Relaxed structures from a DFT study of these cases:
- solid Zr(C5H5)2(CH3Se)2 (CH3Se has SMILES C[Se-]); molecular crystal, 4 formula units per primitive cell, hypothetical packing copied from the Hf analogue
- gaseous Zr(C5H5)2(CH3Se)2 (CH3Se has SMILES C[Se-]); 4 formula units per primitive cell, hypothetical packing copied from the Hf analogue

They can include metastable forms, forms that only their symmetry keeps from distorting, and reference structures, such as a clean host or a free molecule. Many lattices were held, and may come from another functional.

The crystal (Zr(C5H5)2(CH3Se)2), relaxed in rev-vdW-DF2 with the lattice free:
{"group": "P4_12_12", "cell": {"a": 9.526, "c": 14.588}, "sites": [["C", "8b", 0.0099, 0.3475, 0.5323], ["C", "8b", 0.0179, 0.2915, 0.0272], ["C", "8b", 0.0433, 0.1522, 0.1549], ["C", "8b", 0.1014, 0.8485, 0.6292], ["C", "8b", 0.1165, 0.2404, 0.0926], ["C", "8b", 0.1168, 0.7618, 0.551], ["H", "8b", 0.0415, 0.3609, 0.9699], ["H", "8b", 0.0525, 0.4349, 0.5729], ["H", "8b", 0.0762, 0.3284, 0.4719], ["H", "8b", 0.0898, 0.0957, 0.2124], ["H", "8b", 0.0949, 0.8147, 0.8362], ["H", "8b", 0.0979, 0.627, 0.0111], ["H", "8b", 0.2147, 0.7387, 0.5161], ["H", "8b", 0.2287, 0.264, 0.0936], ["Se", "8b", 0.013, 0.1784, 0.6117], ["Zr", "4a", 0.0351, 0.0351, 0]]}

A free molecule (12 C, 16 H, 2 Se and 1 Zr atoms), relaxed in rev-vdW-DF2:
31
pbc="F F F"
H 1.471 -3.164 -2.677
H -0.253 -2.775 -2.386
H 0.838 -3.098 -0.99
H 2.965 -1.965 2.587
H 2.823 -0.198 2.333
H 2.961 -1.296 0.913
H 1.327 2.256 -1.977
H 2.824 1.295 0.05
H -0.985 3.183 -0.942
H 1.439 1.643 2.348
H -0.914 2.791 1.735
H -2.389 -1.027 1.998
H -1.69 -2.606 -0.072
H -2.99 1.414 1.023
H -1.874 -1.14 -2.34
H -2.659 1.341 -1.663
Se 1.291 -0.757 -1.912
Se 0.595 -1.425 1.874
C 0.768 -2.667 -1.998
C 2.562 -1.184 1.93
C 1.045 2.244 -0.926
C 1.839 1.744 0.147
C -0.17 2.73 -0.383
C 1.114 1.922 1.35
C -0.137 2.517 1.025
C -2.355 -0.729 0.953
C -1.994 -1.565 -0.144
C -2.669 0.554 0.44
C -2.086 -0.798 -1.33
C -2.488 0.519 -0.972
Zr -0.21 0.243 0.004
